Relaxed structures from a DFT study of an O vacancy near the interface of amorphous Al2O3 on bixbyite In2O3(001)

They can include metastable forms and reference structures, such as a clean host or a free molecule. Learned potentials proposed many of the starting structures, and made any amorphous part.

A periodic cell (Al44In48O137, charge +2), relaxed in r2SCAN:
229
Lattice="10.1571 0 0 0 10.1571 0 0 0 26.5713" pbc="T T T"
O 6.503 4.063 0.088
O 1.959 4.504 0.305
O 3.875 9.474 0.343
In 2.671 7.778 0.964
In 7.872 2.707 1.111
In 0.076 4.968 1.091
In 7.598 7.758 1.148
In 0.204 9.831 1.067
In 5.288 0.574 1.246
In 2.705 2.776 1.255
In 5.345 5.437 1.264
O 9.311 1.249 2.083
O 1.197 6.443 2.142
O 6.307 9.103 2.138
O 4.209 4.029 2.229
O 4.005 6.795 2.343
O 1.717 9.176 2.414
O 8.74 4.136 2.481
O 6.793 6.34 2.527
O 9.073 8.662 2.467
O 3.669 1.334 2.551
O 6.508 1.749 2.615
O 1.375 3.632 2.7
In 7.826 0.128 3.319
In 2.658 5.248 3.315
In 9.978 2.671 3.681
In 0.483 7.767 3.652
In 5.52 7.763 3.67
In 4.927 2.679 3.763
In 2.669 0.154 3.993
In 7.798 5.227 4.059
O 1.355 1.701 4.84
O 6.452 3.678 4.834
O 9.114 6.811 4.808
O 4.011 8.729 4.769
O 8.749 1.266 4.869
O 3.666 4.145 4.908
O 1.739 6.359 4.889
O 6.798 9.195 4.861
O 6.328 6.442 5.24
O 1.258 9.108 5.216
O 4.109 1.338 5.284
O 9.215 4.032 5.264
In 0.163 0.494 6.216
In 2.696 2.709 6.213
In 7.79 2.693 6.223
In 5.23 4.903 6.229
In 0.169 5.587 6.215
In 2.682 7.781 6.215
In 7.764 7.78 6.202
In 5.239 9.966 6.206
O 6.353 1.357 7.192
O 1.282 4.053 7.207
O 4.12 6.447 7.206
O 9.198 9.118 7.184
O 1.733 1.281 7.593
O 9.126 1.722 7.646
O 6.81 4.126 7.564
O 8.745 6.367 7.564
O 6.427 8.744 7.638
O 3.658 9.205 7.564
O 4.036 3.665 7.674
O 1.353 6.824 7.664
In 7.772 0.156 8.39
In 2.706 5.252 8.408
In 0.522 2.696 8.74
In 5.592 2.709 8.752
In 4.881 7.799 8.752
In 9.96 7.793 8.752
In 2.701 0.175 9.106
In 7.785 5.246 9.08
O 9.152 3.669 9.85
O 6.817 1.272 9.949
O 4.053 1.744 9.934
O 6.432 6.832 9.885
O 1.339 8.768 9.915
O 1.756 4.131 9.972
O 3.651 6.384 9.974
O 8.733 9.216 9.956
O 6.396 4.06 10.32
O 9.197 6.442 10.345
O 4.109 9.168 10.347
O 1.278 1.372 10.389
In 7.826 2.682 11.231
In 0.202 4.909 11.235
In 5.243 0.552 11.311
In 2.726 2.712 11.308
In 5.259 5.604 11.262
In 2.694 7.832 11.286
In 7.751 7.781 11.292
In 0.136 9.983 11.303
O 4.166 4.057 12.204
O 1.26 6.447 12.322
O 6.305 9.14 12.26
O 9.215 1.344 12.408
O 8.842 4.082 12.563
O 6.487 1.832 12.667
O 6.762 6.333 12.716
O 4.04 6.91 12.683
O 9.103 8.746 12.662
O 1.695 9.182 12.743
O 3.688 1.363 12.843
O 1.446 3.693 12.753
In 2.759 5.327 13.386
In 7.707 0.111 13.459
In 10.084 2.738 13.807
In 4.967 2.811 13.84
In 0.409 7.72 13.816
In 5.503 7.815 13.866
In 7.926 5.154 14.054
In 2.658 0.132 14.211
O 4.032 4.531 14.839
O 8.967 6.77 14.795
O 7.036 8.903 14.919
O 1.149 1.442 14.998
O 4.169 9.069 14.985
O 6.677 3.676 15.084
O 5.829 1.28 15.227
O 2.06 6.372 15.234
O 8.665 1.071 15.257
O 9.29 3.938 15.353
O 6.321 6.433 15.63
O 0.659 8.892 15.574
Al 7.282 2.076 15.78
Al 7.748 7.584 15.761
Al 0.034 0.359 15.907
Al 4.822 0.133 16.096
O 3.364 1.138 16.289
O 1.648 3.847 16.319
Al 6.019 4.82 16.315
Al 3.07 4.965 16.289
Al 0.033 4.63 16.699
Al 1.56 7.214 16.741
Al 1.954 2.088 16.755
O 4.629 4.101 17.144
O 0.11 6.312 17.263
O 7.507 4.892 17.406
O 0.575 1.056 17.463
O 7.253 2.063 17.543
O 8.165 7.824 17.465
O 2.819 6.121 17.644
O 5.641 9.756 17.561
O 1.271 8.431 18.059
O 9.749 3.818 18.287
O 2.411 2.778 18.445
Al 7.968 3.446 18.436
Al 7.728 6.345 18.398
Al 9.756 7.9 18.509
Al 4.143 3.19 18.562
Al 6.458 0.808 18.725
Al 5.636 8.358 18.787
O 3.958 8.037 19.017
O 6.177 6.657 19.109
Al 0.613 0.664 19.228
O 4.918 1.74 19.313
Al 1.051 3.548 19.374
Al 3.198 6.177 19.439
Al 2.41 8.695 19.413
O 9.55 9.493 19.503
O 8.934 6.75 19.639
O 6.837 3.916 19.68
O 4.227 4.56 19.661
O 6.64 9.429 19.737
O 2.299 0.249 19.754
O 7.654 1.447 20
O 0.235 2.153 20.158
O 1.826 4.874 20.224
O 1.943 7.288 20.331
Al 5.873 5.355 20.514
Al 8.144 9.826 20.704
Al 3.881 0.983 20.763
Al 6.468 2.588 20.923
O 4.31 6.363 21.109
Al 3.675 4.17 21.417
Al 8.551 6.741 21.398
O 3.055 2.447 21.482
Al 9.262 2.265 21.6
O 5.501 1.244 21.713
O 7.203 5.701 21.683
Al 1.611 6.127 21.708
O 3.682 9.5 21.745
O 5.415 3.958 21.763
O 7.872 8.359 21.827
O 9.143 0.524 22.002
O 7.752 2.982 22.07
O 10.023 6.065 22.111
Al 3.978 7.728 22.206
O 0.147 3.369 22.524
O 2.495 4.662 22.649
Al 1.82 2.837 22.838
O 1.464 0.967 22.943
O 2.401 7.324 22.877
Al 6.89 4.253 23.077
Al 2.906 10.151 23.205
Al 10.138 0.066 23.407
Al 6.913 8.302 23.381
Al 5.704 1.197 23.47
Al 9.951 4.898 23.494
O 5.191 7.766 23.499
O 0.098 8.559 23.947
O 6.884 10.04 23.974
O 4.08 0.935 24.103
O 6.135 2.751 24.133
O 8.385 4.658 24.169
O 6.094 5.42 24.151
O 7.933 7.361 24.437
O 1.652 3.164 24.607
O 0.866 5.846 24.598
Al 1.746 7.702 24.566
O 2.491 9.346 24.658
O 9.48 1.064 24.772
Al 4.813 6.368 24.909
Al 2.332 4.877 25.212
O 4.107 4.589 25.316
Al 7.453 5.774 25.29
Al 7.912 0.369 25.378
Al 9.426 7.775 25.402
O 3.122 6.81 25.473
Al 0.469 2.249 25.586
Al 5.271 3.273 25.579
Al 3.225 0.476 25.754
O 6.007 6.743 26.294
O 0.864 8.076 26.324
O 8.591 9.158 26.302
O 4.221 2.01 26.429
O 1.592 1.168 26.526
O 6.926 1.208 26.501
O 9.588 3.242 26.546
O 8.78 6.341 26.545

A periodic cell (Al44In48O137, charge +2), relaxed in r2SCAN:
229
Lattice="10.1571 0 0 0 10.1571 0 0 0 26.5713" pbc="T T T"
O 6.531 4.069 0.101
O 1.987 4.541 0.315
O 3.888 9.478 0.342
In 2.679 7.792 0.975
In 7.887 2.708 1.121
In 0.093 4.969 1.11
In 0.215 9.847 1.08
In 7.609 7.76 1.158
In 5.299 0.578 1.251
In 2.715 2.79 1.257
In 5.355 5.438 1.266
O 9.312 1.252 2.086
O 1.202 6.455 2.146
O 6.31 9.101 2.134
O 4.217 4.033 2.234
O 4.008 6.795 2.331
O 1.719 9.179 2.415
O 3.667 1.333 2.546
O 8.74 4.14 2.487
O 6.795 6.343 2.53
O 9.076 8.669 2.474
O 6.51 1.749 2.617
O 1.368 3.639 2.691
In 7.819 0.123 3.325
In 2.658 5.248 3.316
In 9.972 2.672 3.686
In 0.47 7.76 3.659
In 5.513 7.761 3.669
In 4.916 2.669 3.767
In 2.661 0.15 3.993
In 7.779 5.216 4.064
O 1.337 1.688 4.825
O 6.433 3.671 4.833
O 9.095 6.799 4.805
O 3.991 8.713 4.76
O 8.734 1.261 4.865
O 3.646 4.13 4.904
O 1.719 6.342 4.884
O 6.78 9.185 4.857
O 6.301 6.428 5.236
O 1.242 9.097 5.21
O 4.09 1.325 5.279
O 9.191 4.016 5.265
In 0.137 0.473 6.209
In 2.669 2.691 6.211
In 7.761 2.678 6.222
In 5.202 4.891 6.233
In 0.142 5.569 6.211
In 2.656 7.761 6.211
In 7.735 7.761 6.202
In 5.212 9.947 6.202
O 6.32 1.341 7.178
O 1.246 4.027 7.202
O 4.082 6.426 7.204
O 9.166 9.095 7.171
O 3.626 9.184 7.549
O 1.697 1.262 7.565
O 9.089 1.697 7.635
O 6.772 4.103 7.563
O 8.701 6.331 7.558
O 1.317 6.795 7.647
O 6.389 8.721 7.632
O 3.999 3.652 7.669
In 7.733 0.137 8.377
In 2.657 5.221 8.409
In 0.47 2.677 8.73
In 5.551 2.688 8.749
In 9.908 7.74 8.739
In 4.838 7.775 8.748
In 2.653 0.142 9.081
In 7.742 5.211 9.088
O 6.776 1.252 9.932
O 3.997 1.716 9.894
O 9.088 3.628 9.851
O 6.373 6.793 9.873
O 1.282 8.722 9.87
O 8.668 9.159 9.924
O 1.675 4.12 9.983
O 3.601 6.347 9.961
O 1.235 1.327 10.323
O 6.342 4.032 10.327
O 4.038 9.122 10.34
O 9.15 6.394 10.354
In 2.606 7.755 11.248
In 0.057 9.958 11.23
In 5.194 0.524 11.26
In 2.633 2.674 11.276
In 7.771 2.656 11.257
In 0.1 4.816 11.293
In 5.207 5.578 11.267
In 7.694 7.745 11.272
O 4.062 4.041 12.146
O 6.267 9.129 12.212
O 9.184 1.313 12.292
O 1.153 6.381 12.366
O 8.752 4.031 12.621
O 1.581 9.122 12.635
O 3.637 1.342 12.745
O 6.379 1.796 12.651
O 6.728 6.337 12.713
O 3.938 6.856 12.686
O 9.029 8.718 12.651
O 1.328 3.543 12.798
In 7.692 0.125 13.423
In 2.641 5.215 13.377
In 4.908 2.823 13.764
In 0.301 7.714 13.794
In 5.411 7.841 13.781
In 2.579 0.103 13.999
In 9.956 2.585 13.986
In 7.956 5.22 14.094
O 3.917 4.369 14.797
O 8.409 1.416 14.925
O 8.859 6.939 14.949
O 6.843 9.008 14.906
O 4.078 9.123 14.915
O 6.664 3.744 15.087
O 1.246 1.288 15.188
O 9.435 4.201 15.33
O 2.008 6.126 15.267
O 5.45 1.47 15.409
O 6.166 6.43 15.535
O 1.176 8.635 15.5
Al 7.065 2.102 15.746
Al 7.482 7.67 15.778
Al 4.678 0.088 16.159
Al 3.105 4.921 16.272
Al 6.066 4.862 16.333
O 1.671 3.847 16.447
Al 1.703 7.227 16.624
Al 1.356 10.006 16.576
O 3.05 0.683 16.715
Al 0.129 4.785 16.727
Al 1.927 2.155 16.895
O 4.671 4.122 17.141
O 7.557 4.962 17.419
O 0.24 6.503 17.442
O 7.275 2.087 17.517
O 7.474 7.84 17.511
O 2.931 6.171 17.593
O 5.609 9.829 17.585
O 0.673 1.066 17.685
O 1.602 8.666 17.892
O 9.828 3.908 18.299
Al 8.058 3.464 18.356
Al 7.824 6.406 18.443
O 2.526 2.845 18.529
Al 4.256 3.246 18.609
Al 5.943 8.286 18.639
Al 6.544 0.807 18.706
Al 0.267 7.705 18.997
O 4.193 7.97 19.046
O 6.32 6.579 19.34
Al 2.729 8.827 19.324
Al 0.742 0.695 19.422
O 5.052 1.817 19.38
Al 1.124 3.613 19.399
Al 3.331 6.206 19.38
O 6.989 3.848 19.682
O 4.371 4.635 19.674
O 9.043 6.786 19.674
O 6.805 9.421 19.674
O 9.834 9.399 19.657
O 2.488 0.325 19.806
O 7.779 1.412 20.003
O 1.777 7.45 20.046
O 0.337 2.227 20.228
O 1.903 4.989 20.179
Al 6.105 5.224 20.492
Al 8.269 9.797 20.687
Al 3.979 1.065 20.811
Al 6.563 2.525 20.91
O 3.954 6.365 21.179
Al 8.621 6.751 21.437
O 3.144 2.539 21.512
Al 3.76 4.299 21.454
Al 9.321 2.283 21.634
O 5.575 1.245 21.747
O 7.33 5.649 21.737
Al 1.745 6.175 21.685
O 5.501 3.991 21.76
O 7.929 8.359 21.841
O 3.753 9.529 21.768
O 9.224 0.532 22.006
O 7.794 2.944 22.108
O 10.134 6.104 22.086
Al 3.985 7.782 22.254
O 0.195 3.408 22.543
O 2.522 4.706 22.677
O 2.348 7.466 22.83
O 1.515 1.009 22.935
Al 1.879 2.89 22.85
Al 6.962 4.237 23.107
Al 2.942 0.024 23.212
Al 0.037 0.091 23.428
Al 6.963 8.312 23.386
Al 5.757 1.202 23.501
Al 10.015 4.945 23.485
O 5.242 7.744 23.48
O 0.104 8.588 23.972
O 6.929 10.04 23.989
O 4.128 0.941 24.117
O 6.175 2.761 24.154
O 8.454 4.673 24.181
O 6.142 5.409 24.163
O 7.967 7.362 24.446
O 1.692 3.196 24.622
O 0.894 5.897 24.609
Al 1.75 7.738 24.564
O 2.497 9.385 24.662
O 9.517 1.088 24.78
Al 4.857 6.356 24.918
Al 2.366 4.92 25.224
O 4.143 4.602 25.34
Al 7.497 5.776 25.301
Al 7.954 0.378 25.392
O 3.154 6.823 25.412
Al 9.453 7.78 25.421
Al 0.498 2.28 25.591
Al 5.301 3.278 25.597
Al 3.244 0.495 25.766
O 6.035 6.747 26.298
O 0.898 8.092 26.329
O 8.621 9.166 26.317
O 4.242 2.021 26.436
O 1.615 1.192 26.533
O 6.946 1.213 26.499
O 9.61 3.253 26.56
O 8.806 6.352 26.561

A periodic cell (Al44In48O137, charge +2), relaxed in r2SCAN:
229
Lattice="10.1571 0 0 0 10.1571 0 0 0 26.5713" pbc="T T T"
O 6.514 4.04 0.101
O 1.974 4.504 0.294
O 3.882 9.456 0.341
In 2.67 7.775 0.973
In 7.881 2.691 1.124
In 0.092 4.946 1.112
In 0.211 9.832 1.077
In 7.611 7.748 1.152
In 5.291 0.564 1.253
In 2.714 2.774 1.254
In 5.361 5.428 1.273
O 9.315 1.244 2.093
O 1.199 6.443 2.147
O 6.313 9.094 2.132
O 4.208 4.028 2.23
O 4.007 6.791 2.334
O 1.717 9.176 2.417
O 3.664 1.329 2.55
O 8.733 4.135 2.488
O 6.794 6.344 2.53
O 9.075 8.662 2.468
O 6.502 1.743 2.619
O 1.366 3.634 2.687
In 7.823 0.126 3.331
In 2.652 5.251 3.326
In 9.967 2.683 3.696
In 0.474 7.767 3.662
In 5.508 7.773 3.675
In 4.917 2.678 3.772
In 2.651 0.166 4.004
In 7.784 5.234 4.071
O 1.337 1.715 4.847
O 6.431 3.692 4.834
O 9.091 6.827 4.813
O 3.991 8.737 4.771
O 8.729 1.281 4.875
O 3.647 4.149 4.908
O 1.719 6.367 4.894
O 6.776 9.207 4.861
O 6.304 6.454 5.24
O 1.232 9.125 5.217
O 4.081 1.35 5.288
O 9.195 4.045 5.271
In 0.136 0.509 6.231
In 2.666 2.726 6.231
In 7.76 2.712 6.234
In 5.199 4.923 6.238
In 0.137 5.609 6.233
In 2.652 7.799 6.225
In 7.735 7.797 6.216
In 5.209 9.981 6.216
O 6.316 1.381 7.193
O 1.249 4.075 7.216
O 4.081 6.466 7.211
O 9.165 9.138 7.195
O 1.691 1.306 7.605
O 6.773 4.146 7.565
O 8.709 6.385 7.567
O 6.386 8.768 7.639
O 3.612 9.234 7.572
O 9.091 1.745 7.652
O 3.997 3.692 7.679
O 1.314 6.856 7.674
In 7.731 0.184 8.401
In 2.663 5.278 8.429
In 0.471 2.727 8.759
In 5.546 2.733 8.763
In 4.825 7.829 8.762
In 9.92 7.814 8.777
In 2.646 0.2 9.127
In 7.726 5.28 9.089
O 3.997 1.777 9.941
O 9.092 3.7 9.866
O 6.372 6.864 9.867
O 6.769 1.306 9.952
O 1.686 4.167 9.982
O 3.593 6.424 9.985
O 1.288 8.796 9.963
O 8.686 9.248 9.96
O 6.325 4.098 10.321
O 9.131 6.473 10.341
O 1.226 1.399 10.4
O 4.04 9.192 10.363
In 7.758 2.739 11.249
In 5.192 0.57 11.306
In 2.658 2.763 11.315
In 0.116 4.939 11.267
In 5.195 5.655 11.277
In 7.68 7.82 11.289
In 2.64 7.855 11.335
In 0.076 10.018 11.328
O 4.086 4.118 12.215
O 1.187 6.484 12.297
O 6.238 9.167 12.267
O 9.147 1.387 12.394
O 8.727 4.147 12.611
O 6.412 1.867 12.659
O 6.72 6.39 12.664
O 3.981 6.931 12.73
O 9.04 8.77 12.666
O 3.627 1.41 12.816
O 1.353 3.716 12.774
O 1.598 9.221 12.85
In 7.639 0.155 13.431
In 2.649 5.386 13.429
In 9.962 2.792 13.835
In 4.91 2.862 13.799
In 0.32 7.751 13.857
In 5.493 7.768 13.97
In 7.8 5.272 14.112
In 2.658 0.212 14.203
O 3.785 4.387 14.842
O 8.898 6.798 14.869
O 6.972 8.998 14.93
O 4.102 9.075 14.999
O 1.045 1.393 15.058
O 6.63 3.688 15.096
O 1.801 6.732 15.067
O 5.684 1.329 15.225
O 8.552 1.336 15.169
O 9.304 4.079 15.363
O 6.069 6.289 15.453
Al 7.117 2.114 15.782
Al 8.171 8.096 15.808
O 9.726 9.019 15.758
Al 9.922 0.542 15.99
Al 4.772 0.123 16.102
O 3.29 1.106 16.307
O 1.599 3.823 16.378
Al 3.198 4.605 16.445
Al 6.091 4.839 16.362
Al 0.007 4.658 16.748
Al 1.884 2.034 16.758
Al 1.694 7.059 16.756
O 4.744 3.939 17.155
O 7.585 4.887 17.422
O 0.184 6.343 17.432
O 7.543 7.811 17.439
O 0.514 1.093 17.532
O 7.275 2.031 17.546
O 2.921 5.973 17.544
O 5.602 9.816 17.571
O 1.57 8.469 17.821
O 9.786 3.812 18.335
O 2.485 2.778 18.432
Al 8.019 3.411 18.418
Al 7.863 6.377 18.374
Al 5.967 8.224 18.536
Al 4.232 3.094 18.614
Al 6.531 0.747 18.725
O 4.196 7.865 18.913
Al 0.272 7.673 18.97
O 6.335 6.518 19.243
Al 2.727 8.733 19.155
Al 0.745 0.616 19.26
O 5.027 1.701 19.381
Al 1.115 3.525 19.379
Al 3.342 6.127 19.367
O 2.496 0.235 19.649
O 4.322 4.519 19.642
O 6.82 9.348 19.629
O 9.831 9.357 19.597
O 6.914 3.803 19.693
O 9.045 6.756 19.653
O 7.768 1.373 20.01
O 1.819 7.368 20.026
O 1.884 4.923 20.144
O 0.357 2.104 20.175
Al 6.032 5.235 20.485
Al 8.275 9.735 20.664
Al 3.969 0.959 20.786
Al 6.54 2.494 20.933
O 4.14 6.313 21.103
Al 3.757 4.191 21.425
Al 8.596 6.7 21.406
O 3.124 2.446 21.463
Al 9.306 2.206 21.571
Al 1.691 6.101 21.646
O 5.566 1.187 21.743
O 7.294 5.615 21.711
O 3.73 9.482 21.735
O 5.483 3.929 21.76
O 7.92 8.312 21.823
O 9.214 0.468 21.99
O 7.799 2.903 22.097
O 10.103 6.045 22.065
Al 4.008 7.718 22.2
O 0.185 3.355 22.462
O 2.516 4.646 22.608
Al 1.855 2.828 22.811
O 2.378 7.365 22.773
O 1.511 0.96 22.933
Al 6.961 4.199 23.093
Al 2.945 10.136 23.195
Al 0.028 0.049 23.413
Al 6.961 8.275 23.374
Al 5.752 1.161 23.497
Al 10.016 4.875 23.463
O 5.239 7.711 23.457
O 0.122 8.543 23.949
O 6.922 10.002 23.987
O 4.116 0.912 24.104
O 6.178 2.719 24.149
O 8.456 4.633 24.166
O 6.149 5.373 24.154
O 7.972 7.333 24.435
Al 1.761 7.679 24.525
O 1.64 3.184 24.576
O 0.899 5.858 24.567
O 2.523 9.317 24.635
O 9.508 1.054 24.763
Al 4.854 6.315 24.899
Al 2.359 4.888 25.208
O 4.13 4.553 25.29
Al 7.503 5.749 25.288
Al 7.947 0.351 25.386
O 3.151 6.774 25.394
Al 9.462 7.752 25.41
Al 0.483 2.253 25.577
Al 5.296 3.247 25.586
Al 3.239 0.456 25.751
O 6.029 6.715 26.284
O 0.903 8.061 26.315
O 8.627 9.139 26.304
O 4.235 1.991 26.427
O 1.611 1.163 26.503
O 6.948 1.183 26.503
O 9.603 3.225 26.558
O 8.807 6.326 26.552

A periodic cell (Al44In48O137), relaxed in r2SCAN:
229
Lattice="10.1571 0 0 0 10.1571 0 0 0 26.5713" pbc="T T T"
O 6.511 4.056 0.08
O 1.959 4.491 0.27
O 3.881 9.462 0.322
In 2.67 7.777 0.969
In 7.871 2.694 1.122
In 0.089 4.947 1.113
In 0.207 9.832 1.069
In 5.286 0.564 1.248
In 2.71 2.776 1.25
In 7.611 7.751 1.151
In 5.365 5.434 1.279
O 9.311 1.244 2.07
O 1.205 6.447 2.127
O 6.31 9.095 2.119
O 4.21 4.023 2.211
O 4.01 6.791 2.321
O 1.721 9.178 2.394
O 3.663 1.329 2.53
O 8.729 4.135 2.475
O 6.803 6.343 2.52
O 9.078 8.662 2.452
O 6.502 1.744 2.603
O 1.362 3.643 2.671
In 7.824 0.123 3.326
In 2.66 5.251 3.322
In 9.973 2.677 3.688
In 0.477 7.763 3.655
In 5.513 7.769 3.675
In 4.921 2.676 3.766
In 2.659 0.159 3.994
In 7.791 5.228 4.068
O 1.347 1.707 4.82
O 6.442 3.683 4.819
O 9.098 6.818 4.795
O 3.991 8.732 4.75
O 6.781 9.199 4.848
O 8.739 1.273 4.857
O 3.656 4.143 4.89
O 1.724 6.362 4.876
O 6.312 6.445 5.225
O 1.238 9.115 5.197
O 4.094 1.342 5.268
O 9.207 4.035 5.253
In 0.147 0.497 6.22
In 2.679 2.713 6.218
In 7.771 2.7 6.226
In 5.212 4.914 6.232
In 0.15 5.593 6.223
In 2.663 7.79 6.216
In 7.745 7.785 6.208
In 5.219 9.974 6.212
O 6.33 1.368 7.184
O 1.262 4.057 7.198
O 4.097 6.458 7.196
O 9.175 9.125 7.182
O 3.63 9.22 7.55
O 1.707 1.289 7.577
O 9.103 1.73 7.635
O 6.788 4.135 7.551
O 8.722 6.368 7.552
O 6.403 8.752 7.629
O 4.014 3.677 7.66
O 1.33 6.836 7.654
In 7.747 0.168 8.397
In 2.681 5.26 8.413
In 0.49 2.706 8.743
In 5.565 2.719 8.752
In 4.849 7.812 8.755
In 9.934 7.8 8.755
In 2.663 0.182 9.103
In 7.755 5.254 9.078
O 4.016 1.756 9.918
O 9.115 3.676 9.855
O 6.396 6.835 9.87
O 1.295 8.785 9.916
O 6.789 1.286 9.951
O 1.72 4.146 9.971
O 3.614 6.393 9.974
O 8.698 9.231 9.965
O 6.366 4.065 10.317
O 9.161 6.458 10.338
O 4.064 9.172 10.344
O 1.239 1.385 10.381
In 7.796 2.697 11.248
In 0.157 4.919 11.235
In 5.204 0.567 11.295
In 2.691 2.721 11.3
In 5.226 5.608 11.256
In 2.631 7.836 11.28
In 7.704 7.795 11.278
In 0.09 10.01 11.313
O 4.134 4.067 12.203
O 6.253 9.157 12.248
O 1.186 6.456 12.353
O 9.185 1.363 12.453
O 8.802 4.107 12.595
O 6.455 1.845 12.681
O 6.73 6.367 12.71
O 3.967 6.911 12.683
O 9.032 8.758 12.688
O 3.668 1.377 12.838
O 1.409 3.688 12.754
O 1.624 9.187 12.761
In 2.701 5.319 13.372
In 7.654 0.126 13.463
In 4.946 2.833 13.84
In 10.051 2.776 13.843
In 0.313 7.728 13.825
In 5.41 7.854 13.817
In 7.912 5.221 14.073
In 2.628 0.158 14.181
O 3.941 4.504 14.834
O 6.901 8.936 14.914
O 8.884 6.85 14.967
O 4.087 9.082 15.042
O 1.143 1.471 15.05
O 6.723 3.662 15.134
O 5.806 1.29 15.242
O 8.661 1.051 15.318
O 1.955 6.364 15.264
O 9.36 4.086 15.378
O 6.205 6.368 15.53
O 0.682 8.884 15.617
Al 7.262 2.046 15.805
Al 7.517 7.598 15.787
Al 0.045 0.362 15.952
Al 4.789 0.16 16.12
O 3.381 1.21 16.347
Al 6.064 4.814 16.338
Al 3.056 5.022 16.284
O 1.652 3.901 16.414
Al 1.528 7.414 16.649
Al 0.084 4.772 16.737
Al 1.957 2.127 16.765
O 4.665 4.118 17.142
O 7.551 4.951 17.439
O 0.147 6.487 17.448
O 0.604 1.069 17.5
O 7.463 7.831 17.515
O 7.308 2.077 17.574
O 2.859 6.182 17.625
O 5.597 9.847 17.61
O 1.543 8.581 18.019
O 9.802 3.902 18.322
Al 8.036 3.487 18.405
O 2.467 2.781 18.478
Al 4.197 3.185 18.544
Al 7.831 6.402 18.453
Al 5.929 8.274 18.636
Al 6.53 0.8 18.74
Al 0.271 7.677 19.032
O 4.192 7.94 19.069
Al 0.756 0.614 19.231
O 6.318 6.569 19.337
Al 2.708 8.761 19.334
O 5.037 1.804 19.379
Al 1.105 3.543 19.38
Al 3.319 6.157 19.37
O 4.318 4.56 19.645
O 9.797 9.385 19.634
O 2.495 0.291 19.731
O 6.953 3.856 19.713
O 9.031 6.768 19.708
O 6.799 9.409 19.681
O 7.768 1.41 20.048
O 0.316 2.111 20.132
O 1.78 7.38 20.147
O 1.882 4.924 20.182
Al 6.013 5.245 20.512
Al 8.267 9.758 20.689
Al 3.943 1.023 20.773
Al 6.502 2.529 20.921
O 4.093 6.298 21.154
Al 3.714 4.242 21.417
Al 9.249 2.212 21.518
O 3.098 2.487 21.478
Al 8.578 6.708 21.455
O 5.533 1.209 21.734
Al 1.673 6.127 21.672
O 3.717 9.478 21.739
O 5.451 3.944 21.759
O 7.272 5.625 21.752
O 7.903 8.325 21.842
O 9.19 0.489 22.01
O 7.759 2.908 22.107
O 10.086 6.051 22.098
Al 3.989 7.722 22.223
O 0.149 3.354 22.421
O 2.481 4.665 22.642
Al 1.818 2.841 22.791
O 2.365 7.381 22.814
O 1.498 0.97 22.931
Al 6.946 4.203 23.099
Al 2.929 10.142 23.189
Al 0.014 0.069 23.416
Al 6.944 8.28 23.385
Al 5.736 1.173 23.485
Al 10.011 4.856 23.473
O 5.226 7.713 23.473
O 0.102 8.56 23.945
O 6.902 10.01 23.984
O 4.104 0.916 24.095
O 6.159 2.724 24.147
O 8.445 4.625 24.174
O 6.133 5.369 24.165
O 7.958 7.322 24.427
Al 1.744 7.698 24.543
O 1.575 3.209 24.551
O 0.868 5.875 24.583
O 2.505 9.336 24.636
O 9.493 1.062 24.77
Al 4.839 6.315 24.904
Al 2.335 4.898 25.188
O 4.104 4.555 25.267
Al 7.488 5.739 25.299
Al 7.933 0.354 25.383
O 3.138 6.783 25.403
Al 9.448 7.745 25.399
Al 0.463 2.262 25.58
Al 5.281 3.261 25.577
Al 3.234 0.47 25.744
O 6.015 6.72 26.279
O 0.889 8.066 26.303
O 8.609 9.135 26.286
O 4.229 2.001 26.413
O 1.609 1.179 26.484
O 6.936 1.192 26.493
O 8.796 6.326 26.546
O 9.584 3.235 26.552
